Relaxed surfaces of Cu3SbSe4 (I-42m)

Miller indices refer to the conventional cell with roughly a = 5.7 Å, c = 11.3 Å. A slab's termination, or an adsorbate's site, needn't be the most stable one. Unless it was free, the lattice is the bulk crystal's, which may come from another functional.

A (102) slab (15 Cu, 5 Sb and 20 Se atoms), relaxed in r2SCAN:
40
Lattice="5.6637 0 0 0 15.9907 0 0 0 22.54" pbc="T T F"
Sb 0.253 3.969 7.089
Se 4.199 2.049 7.232
Se 4.209 5.9 7.228
Se 4.305 9.931 7.225
Se 4.427 14.063 7.234
Cu 5.332 0.097 7.82
Cu 5.225 12.014 7.827
Cu 5.268 7.87 7.869
Se 1.606 0.012 9.143
Cu 3.026 14.018 9.102
Cu 2.919 2.082 9.243
Cu 2.942 5.827 9.238
Se 1.406 12.195 9.241
Se 1.438 7.734 9.289
Sb 2.828 9.954 9.289
Se 1.453 3.965 9.437
Se 4.395 5.949 11.162
Cu 0.021 11.992 11.199
Se 4.161 13.85 11.245
Se 4.161 2.083 11.295
Cu 0.021 3.942 11.341
Cu 0.073 7.967 11.27
Sb 0.063 15.962 11.27
Se 4.395 9.984 11.378
Se 1.453 11.968 13.103
Se 1.406 3.738 13.299
Sb 2.828 5.979 13.251
Se 1.438 8.2 13.251
Cu 2.942 10.106 13.302
Cu 2.919 13.852 13.297
Cu 3.026 1.915 13.438
Se 1.606 15.921 13.397
Cu 5.225 3.919 14.713
Cu 5.268 8.063 14.671
Cu 5.332 15.836 14.72
Se 4.427 1.87 15.306
Se 4.305 6.002 15.315
Se 4.209 10.033 15.312
Se 4.199 13.884 15.308
Sb 0.253 11.964 15.451
